Relaxed structures: amorphous Si59Ba28Mg13 oxide

A learned potential made each cell by melting and quenching, and DFT then relaxed it at 0 K.

A cell of the glass, with its volume free (Ba11Mg5O62Si23), relaxed in r2SCAN+rVV10:
101
Lattice="11.5657 0 0 0 11.5657 0 0 0 11.5657" pbc="T T T"
Si 8.713 1.541 0.115
O 5.516 2.5 0.335
O 1.775 5.886 0.397
O 0.264 8.071 0.538
O 5.995 9.838 0.627
O 2.969 8.093 0.708
Ba 3.485 10.49 0.732
Si 4.053 2.102 0.88
O 9.98 2.15 1.034
O 7.829 0.668 1.113
Si 1.636 7.367 1.129
Ba 8.703 9.815 1.08
O 0.883 1.122 1.199
O 3.206 3.406 1.441
O 8.141 5.824 1.547
Si 11.038 1.327 1.904
O 4.186 1.058 2.089
O 10.787 5.643 2.239
Si 9.383 6.392 2.55
O 10.309 11.501 2.585
O 1.368 7.104 2.708
O 3.856 5.547 2.833
O 9.384 7.946 2.803
Si 3.045 4.155 2.892
Si 7.275 5.215 2.924
O 6.779 3.746 3.01
O 1.451 4.473 3.078
Si 0.522 5.814 3.243
O 2.776 10.196 3.235
Ba 6.596 1.251 3.289
O 6.218 6.387 3.326
O 11.231 1.891 3.495
Ba 2.218 1.014 3.794
O 8.646 5.583 3.836
O 4.066 7.902 3.808
Si 4.706 6.428 3.917
Si 10.194 0.663 4.096
O 3.517 3.24 4.138
Si 3.616 9.368 4.275
O 8.862 1.311 4.591
O 0.054 5.992 4.756
O 4.9 10.272 4.8
O 10.988 11.304 5.208
Ba 10.04 3.777 5.445
O 4.526 5.772 5.417
Ba 8.857 7.9 5.496
O 6.154 8.078 5.603
O 2.714 9.1 5.666
O 7.46 10.404 5.7
Mg 4.26 3.813 5.846
Si 6.068 9.658 5.827
O 1.6 11.442 6.547
Si 11.548 0.355 6.648
Ba 1.774 6.383 6.574
O 11.209 1.864 6.784
O 5.463 2.557 6.768
O 9.025 5.572 6.833
Mg 5.616 6.728 6.885
Si 2.01 9.886 6.871
O 0.702 8.963 7.233
O 2.992 3.764 7.32
O 5.449 9.962 7.376
O 8.041 2.654 7.621
O 6.514 4.864 7.596
O 0.447 4.461 7.666
Si 6.555 3.202 7.769
O 7.282 7.223 7.919
O 9.602 8.852 7.918
O 10.994 11.055 7.938
Ba 8.206 0.027 7.984
Si 7.948 5.739 7.99
O 4.201 7.577 8.015
Si 11.03 9.44 8.249
O 2.99 9.988 8.164
Si 1.734 3.787 8.341
Si 4.414 9.134 8.331
Ba 3.807 1.31 8.552
O 1.559 2.363 9.106
Ba 10.095 3.263 9.167
O 5.991 2.869 9.329
Mg 8.252 8.242 9.281
O 8.477 5.393 9.461
O 2.185 4.926 9.559
O 11.502 9.042 9.742
O 4.782 9.404 9.896
O 7.422 9.948 9.853
O 0.03 6.378 10.088
O 9.327 0.865 10.36
Si 1.008 5.207 10.704
Ba 4.258 6.441 10.71
O 6.664 7.68 10.725
Si 11.037 7.781 10.713
Si 6.248 9.26 10.737
Si 6.428 3.354 10.878
O 9.44 7.767 10.868
Mg 1.384 2.203 11.14
O 0.312 3.839 11.076
O 6.2 4.909 11.101
O 3.236 1.507 11.169
O 7.972 2.937 11.153
Mg 7.78 6.104 11.152

A cell of the glass, with its volume free (Ba11Mg5O62Si23), relaxed in r2SCAN+rVV10:
101
Lattice="11.4841 0 0 0 11.4841 0 0 0 11.4841" pbc="T T T"
Si 3.838 4.044 0.121
O 2.238 4.302 0.055
O 0.879 8.765 0.128
O 5.808 7.592 0.15
O 9.172 4.537 0.42
Ba 8.591 11.468 0.647
Ba 0.302 5.978 0.656
O 6.043 0.895 0.826
Si 7.235 7.373 0.784
O 11.319 11.075 0.813
O 10.215 2.14 0.967
Ba 1.526 1.622 1.142
O 6.899 3.438 1.195
Ba 4.784 9.888 1.169
Si 0.084 9.592 1.314
Si 8.008 4.547 1.597
O 4.328 4.578 1.588
O 7.335 6.031 1.713
O 10.272 8.628 1.675
O 7.577 8.693 1.749
Si 6.408 2.022 1.926
O 0.333 3.795 2.378
O 2.69 11.381 2.494
O 7.713 1.502 2.716
Si 8.97 8.931 2.696
O 0.971 9.384 2.697
Mg 10.061 2.894 2.761
O 5.113 2.411 2.875
O 8.742 4.298 3
O 9.032 10.494 3.016
Si 4.375 3.872 3.059
Si 2.297 10.119 3.382
O 2.777 3.627 3.506
O 3.552 9.119 3.508
Si 1.277 4.357 3.551
O 1.354 5.944 3.621
O 8.983 7.87 3.873
Mg 8.586 0.592 4.145
O 10.569 1.629 4.161
O 5.1 4.711 4.204
Ba 7.436 5.918 4.619
Ba 0.073 7.828 4.841
O 0.594 3.784 4.984
O 1.674 10.367 4.953
Si 0.064 2.253 5.272
Ba 5.217 9.614 5.284
O 7.621 10.864 5.399
O 8.118 2.109 5.529
O 1.397 1.422 5.595
O 3.787 0.177 5.816
Si 2.211 0.06 5.979
Ba 3.315 5.335 6.033
O 5.056 7.112 6.171
O 9.58 6.769 6.312
O 10.645 2.453 6.656
Ba 5.491 1.799 6.751
Si 9.05 2.045 6.787
Si 8.176 10.698 6.869
O 1.182 6.692 6.972
O 7.274 7.741 7.019
O 9.216 9.438 7.101
Si 8.877 7.825 7.264
O 9.103 0.495 7.384
Si 5.738 7.429 7.571
O 1.776 11.294 7.561
Ba 10.624 5.029 7.842
O 6.856 10.693 7.825
O 8.544 3.084 7.947
O 4.922 4.063 7.878
O 5.179 8.818 8.267
O 3.392 6.721 8.539
Si 1.795 6.838 8.474
O 3.991 0.79 8.807
O 5.936 6.375 8.795
O 9.353 7.416 8.787
Si 2.465 0.458 8.962
O 6.582 1.68 9.125
Si 5.546 4.802 9.135
O 1.326 8.304 9.121
Si 6.199 9.847 9.077
Si 7.65 2.807 9.318
O 1.125 5.593 9.328
Ba 10.938 11.364 9.291
O 1.523 1.701 9.459
O 7.361 8.851 9.57
O 6.993 4.24 9.67
Mg 1.445 3.663 9.895
Si 8.803 8.327 10.057
O 2.035 10.708 10.059
Mg 4.483 7.14 10.23
O 11.043 3.679 10.344
O 5.622 10.653 10.289
Mg 5.202 1.127 10.416
O 8.769 2.322 10.396
Si 1.962 9.082 10.405
O 9.691 9.583 10.406
O 4.6 5.033 10.478
O 3.351 8.531 10.926
O 8.517 7.259 11.247
O 4.082 2.514 11.252
Si 9.866 3.171 11.285

A cell of the glass, with its volume free (Ba11Mg5O62Si23), relaxed in r2SCAN+rVV10:
101
Lattice="11.5141 0 0 0 11.5141 0 0 0 11.5141" pbc="T T T"
Si 0.897 0.45 0.408
O 10.561 8.905 0.502
O 10.862 11.392 0.49
Si 4.43 5.895 0.589
O 4.856 9.398 0.646
Ba 9.98 3.032 0.899
Ba 4.195 0.263 1.024
Mg 7.683 6.109 1.03
Si 10.589 7.347 1.1
O 4.346 4.412 1.252
O 7.938 1.508 1.595
O 9.114 7.081 1.688
O 4.407 6.955 1.84
Si 5.014 8.486 1.895
O 1.274 0.607 2.036
O 7.589 4.454 2.023
O 2.5 2.863 2.116
O 7.836 10.389 2.184
O 11.51 7.405 2.452
O 6.552 8.126 2.452
Si 3.897 3.584 2.593
Si 8.224 0.387 2.697
Mg 6.839 2.666 2.727
Si 1.355 1.996 2.907
O 4.952 2.414 2.863
O 0.058 2.877 3.046
Ba 11.203 10.04 3.111
O 4.137 9.069 3.183
Si 7.627 9.146 3.215
O 9.906 4.963 3.333
O 9.597 0.454 3.479
Si 8.33 4.654 3.495
Mg 9.635 6.937 3.732
O 6.943 0.687 3.791
Ba 0.917 5.378 3.803
O 3.601 4.508 3.876
O 9.002 8.739 3.877
O 7.947 3.28 4.243
O 7.69 5.966 4.251
O 1.867 1.543 4.397
O 2.178 10.463 4.376
O 6.685 9.654 4.483
Si 3.675 9.882 4.501
Ba 5.054 6.529 4.559
O 4.636 11.198 4.646
Si 6.261 11.168 4.814
Si 1.652 0.208 5.388
Ba 10.057 2.298 5.465
O 10.688 7.037 5.453
O 3.74 8.801 5.698
O 0.131 11.345 5.698
Ba 4.185 2.54 5.938
Mg 7.616 5.379 6.137
O 6.608 0.087 6.327
O 9.424 4.846 6.42
O 0.507 5.087 6.53
O 2.662 6.597 6.484
O 2.626 0.492 6.608
O 6.35 3.997 6.664
Si 10.572 5.934 6.665
O 6.387 6.817 6.691
Si 3.014 8.122 7.041
Ba 10.566 9.181 7.144
O 2.77 4.025 7.436
Si 1.899 5.372 7.399
O 6.593 9.254 7.54
O 1.796 8.917 7.678
Si 6.542 10.831 7.765
Si 5.926 7.796 7.852
O 10.662 1.835 8.041
O 4.304 7.972 8.043
Si 6.716 3.492 8.126
O 10.361 6.714 8.08
O 8.244 2.985 8.241
O 5.689 2.263 8.446
O 5.192 11.268 8.553
O 7.864 11.318 8.569
Ba 1.27 0.36 8.751
O 1.54 5.912 8.855
Si 9.659 2.599 9.018
O 6.378 4.625 9.262
O 6.496 7.313 9.284
Si 5.258 1.102 9.498
O 10.963 10.009 9.627
O 10.266 3.838 9.844
Mg 10.165 5.78 9.816
Si 8.029 0.301 10.134
Si 6.825 5.948 10.057
O 3.911 1.451 10.243
O 9.067 1.542 10.198
Ba 2.354 3.831 10.212
Ba 1.711 8.051 10.314
O 6.502 0.769 10.56
O 8.314 5.907 10.629
O 8.655 10.557 10.938
O 3.283 6.117 11.064
Si 10.252 10.179 11.052
O 0.856 1.876 11.204
O 1.902 10.872 11.325
O 11.146 6.419 11.415
O 5.962 6.027 11.49

A cell of the glass, with its volume free (Ba11Mg5O62Si23), relaxed in r2SCAN+rVV10:
101
Lattice="11.4783 0 0 0 11.4783 0 0 0 11.4783" pbc="T T T"
Mg 1.381 7.042 0.059
O 3.756 3.754 0.318
Ba 3.81 1.156 0.45
O 1.895 10.62 0.518
O 7.576 3.202 0.6
Si 7.32 1.629 0.745
O 8.738 7.199 0.819
Si 9.987 6.138 1.065
Ba 5.738 5.124 1.154
O 11.365 6.954 1.188
O 2.694 8.176 1.243
O 8.608 0.75 1.405
O 1.288 3.886 1.372
Mg 9.194 3.776 1.462
O 6.037 1.218 1.577
O 10.577 2.338 1.678
O 5.268 7.699 1.655
O 11.065 10.676 1.704
O 1.434 1.243 1.891
Ba 6.397 9.973 1.897
Si 1.11 11.104 1.861
Si 0.639 2.654 2.208
Si 3.851 7.72 2.354
O 9.671 5.362 2.462
Si 9.461 1.472 2.64
O 3.437 6.229 2.884
O 4.106 11.33 2.91
O 8.524 2.646 3.217
O 1.646 10.416 3.233
O 8.55 10.104 3.401
Mg 10.492 10.236 3.548
O 3.709 8.779 3.623
O 4.175 3.793 3.699
Ba 0.54 6.129 3.714
O 10.279 0.725 3.789
O 0.561 3.039 3.751
Si 3.208 10.364 3.792
O 5.88 5.843 3.957
Si 4.344 5.342 4.09
Ba 5.756 1.671 4.284
O 10.943 8.789 4.722
Ba 8.24 4.72 4.9
Si 7.913 9.912 4.851
O 6.332 10.102 4.866
Mg 10.899 2.041 5.108
O 10.044 6.354 5.16
O 8.331 8.392 5.396
O 3.147 10.717 5.371
O 3.636 5.811 5.478
Ba 2.274 3.51 5.615
Si 9.928 7.876 5.551
Ba 5.526 7.773 5.807
O 8.644 10.955 5.944
O 4.083 1.902 6.105
O 10.444 3.592 6.114
O 0.446 1.073 6.386
O 6.686 3.289 6.428
O 0.851 5.339 6.885
Si 3.019 10.374 6.951
O 10.158 7.961 7.199
Si 11.007 4.516 7.321
O 3.756 9.021 7.294
O 1.456 10.318 7.41
Si 8.866 10.796 7.522
Si 0.407 0.068 7.596
Si 3.971 1.675 7.649
O 3.758 0.063 7.923
O 7.633 6.879 7.855
Si 6.392 3.357 7.971
O 10.422 10.871 7.965
O 8.225 9.399 8.088
O 2.65 2.497 8.213
O 9.865 5.17 8.236
Ba 2.504 6.844 8.191
Si 8.91 7.858 8.191
O 8.045 0.444 8.354
O 5.251 2.248 8.491
O 0.137 3.401 8.561
O 5.98 4.837 8.556
O 5.176 7.312 8.644
O 7.69 3.017 8.926
Si 6.417 6.359 8.874
O 0.79 0.815 9.029
Si 1.263 2.379 9.084
Ba 5.655 9.876 9.163
Si 8.178 1.601 9.514
Mg 9.859 3.943 9.751
O 9.313 7.758 9.766
O 9.635 1.872 10.091
O 1.973 8.5 10.346
O 7.033 6.554 10.401
O 1.655 2.715 10.618
O 7.202 0.964 10.691
O 1.946 5.431 10.714
Si 8.107 7.721 10.914
Ba 10.054 10.757 10.893
O 7.54 9.206 11.04
O 4.227 9.954 11.219
O 9.9 4.935 11.435
Si 2.221 4.045 11.467
Si 2.783 9.324 11.462

A cell of the glass, with its volume free (Ba11Mg5O62Si23), relaxed in r2SCAN+rVV10:
101
Lattice="11.5382 0 0 0 11.5382 0 0 0 11.5382" pbc="T T T"
Si 8.073 8.403 0.173
O 3.614 6.878 0.285
O 7.413 6.927 0.349
O 0.345 4.727 0.433
O 1.341 2.382 0.504
O 10.88 7.194 0.76
Si 2.772 8.123 0.799
O 5.769 4.902 1.07
O 9.862 10.977 1.19
Si 1.314 3.85 1.338
O 3.729 9.296 1.309
Si 9.214 0.968 1.353
Ba 1.875 11.366 1.414
O 2.772 4.407 1.609
O 8.656 8.73 1.716
O 9.458 4.1 1.834
O 7.71 0.886 1.961
O 1.711 7.599 1.964
Si 0.091 7.553 2.131
Si 9.729 9.803 2.309
O 10.312 1.626 2.386
Ba 6.037 9.937 2.388
O 11.197 9.112 2.492
Si 10.358 3.22 2.747
O 0.481 3.55 2.804
Ba 4.278 6.04 2.887
O 4.235 0.365 3.093
O 11.159 6.574 3.306
O 9.323 10.382 3.766
O 1.843 11.153 4.099
Ba 6.108 1.692 4.229
O 3.899 9.544 4.202
O 9.886 3.274 4.321
Si 3.415 11.129 4.252
O 5.882 7.845 4.439
O 6.873 10.731 4.733
Mg 0.89 4.023 4.771
O 2.538 5.084 4.836
O 8.533 1.106 4.999
Si 11.081 6.682 4.969
Si 8.414 10.966 5.045
O 11.226 1.065 5.098
Si 9.86 1.953 5.23
Si 4.638 8.498 5.19
O 1.061 7.405 5.272
O 10.01 7.731 5.483
O 11.193 5.235 5.599
O 3.616 7.296 5.55
O 4.026 0.158 5.714
Si 2.276 6.418 5.706
Ba 0.122 9.913 5.732
O 1.356 2.773 6.236
O 9.076 10.466 6.411
Ba 7.678 8.098 6.485
Si 0.247 1.689 6.571
O 4.929 9.305 6.575
O 6.014 2.415 6.739
O 10.217 2.375 6.798
Si 4.5 10.823 7.033
Ba 3.583 3.458 7.26
O 2.067 5.968 7.269
O 0.456 0.514 7.589
O 5.902 11.415 7.65
O 7.046 5.67 7.727
Si 6.174 1.462 8.03
O 4.46 6.06 8.1
O 3.364 10.802 8.146
Ba 8.751 4.018 8.351
Si 2.943 6.304 8.608
Si 5.989 6.38 8.701
O 6.286 7.937 8.808
O 7.512 1.623 8.909
O 0.679 9.675 8.864
Mg 1.678 11.386 8.917
O 4.837 1.819 8.966
O 2.678 7.854 9.014
Ba 9.699 11.475 9.356
O 2.275 2 9.507
O 2.508 5.205 9.699
Si 1.317 8.496 9.687
O 0.264 7.252 9.846
O 11.394 3.125 9.851
Mg 0.567 5.002 10.068
Ba 4.825 9.532 10.14
Si 3.767 1.774 10.242
O 10.089 5.582 10.216
O 5.778 5.675 10.187
O 0.489 0.48 10.472
Si 0.87 2.04 10.479
O 9.312 8.237 10.601
Si 10.435 7.049 10.76
O 3.795 0.369 11
O 7.874 4.369 10.99
O 4.171 3.06 11.07
O 1.818 8.913 11.195
Mg 3.879 4.937 11.422
O 7.097 9.604 11.371
O 9.279 1.738 11.468
Ba 6.607 2.207 11.521
Mg 9.817 3.986 11.502
Si 6.79 5.462 11.489

A cell of the glass, with its volume free (Ba11Mg5O62Si23), relaxed in r2SCAN+rVV10:
101
Lattice="11.4228 0 0 0 11.4228 0 0 0 11.4228" pbc="T T T"
O 3.302 7.71 0.147
O 3.845 3.229 0.392
Si 6.658 8.693 0.366
O 8.132 9.404 0.489
O 10.208 5.618 0.633
Ba 8.712 1.54 0.883
Si 5.183 2.067 0.878
Ba 0.915 3.753 0.927
O 10.493 8.2 0.925
O 10.334 10.874 0.888
Ba 5.714 5.411 1.012
O 6.012 0.494 1.092
Si 9.574 9.536 1.218
O 1.248 6.262 1.391
Si 2.42 7.34 1.438
Ba 1.35 11.136 1.573
O 6.226 3.003 1.671
O 6.137 8.257 1.846
O 4.001 10.126 1.828
O 4.017 1.349 2.009
Si 9.538 5.134 2.11
O 9.851 3.554 2.16
Si 4.934 11.38 2.174
O 7.957 5.467 2.295
O 1.831 8.579 2.321
O 3.594 6.647 2.496
O 9.326 9.467 2.843
Mg 4.507 8.539 2.914
O 2.567 4.113 2.978
Mg 0.343 7.24 3.021
O 10.26 6.01 3.3
Mg 3.373 2.46 3.596
Si 2.93 5.54 3.609
O 1.736 1.362 3.704
O 5.487 11.062 3.655
O 8.36 1.016 3.963
Ba 7.435 3.37 4.029
Ba 7.935 7.441 3.989
O 11.162 11.133 3.972
Si 10.211 9.813 4.189
O 1.737 6.326 4.368
O 4.296 5.185 4.46
O 11.107 8.524 4.483
O 5.031 2.035 4.628
Si 0.684 0.802 4.757
O 4.505 8.522 4.813
Si 5.354 0.523 5.032
Si 8.291 0.222 5.328
O 9.021 10.156 5.257
O 11.257 1.917 5.544
Ba 1.98 8.566 5.816
O 6.717 0.121 5.862
O 1.474 11.297 5.895
O 4.117 11.31 5.905
O 6.416 4.812 5.961
Si 4.878 5.181 5.976
Ba 10.97 5.651 6.018
O 6.701 8.1 6.212
Si 5.088 8.19 6.274
O 9.039 7.182 6.432
O 9.416 3.562 6.472
O 9.04 0.926 6.617
O 4.545 6.654 6.588
Si 2.8 0.417 6.679
O 2.747 2.026 6.701
Si 10.131 2.154 6.717
O 3.925 4.299 6.973
Si 7.911 7.857 7.341
O 4.521 8.974 7.541
Si 3.87 2.807 7.614
O 5.276 2.072 7.711
O 1.308 6.916 7.784
O 7.989 9.271 8.118
O 10.836 2.065 8.184
Ba 7.304 3.749 8.189
O 2.826 11.218 8.158
O 10.855 8.785 8.28
O 7.364 6.715 8.441
Ba 5.939 10.993 8.612
Si 0.622 7.925 8.845
Mg 9.581 10.083 8.751
O 3.226 2.895 9.14
Ba 3.774 6.808 9.081
O 1.837 9.031 9.2
O 0.427 11.33 9.318
Si 1.897 10.661 9.39
O 9.312 0.406 9.586
Si 10.758 1.154 9.572
O 5.013 4.665 9.87
Si 7.849 6.466 9.996
O 9.263 7.245 10.212
Si 4.372 3.255 10.252
O 0.366 7.079 10.258
O 7.848 4.931 10.353
O 5.457 2.023 10.596
O 2.685 10.921 10.754
O 11.095 1.986 10.892
O 5.682 9.563 10.852
O 6.796 7.274 10.96
Si 10.492 6.988 11.239
Mg 3.867 9.555 11.396
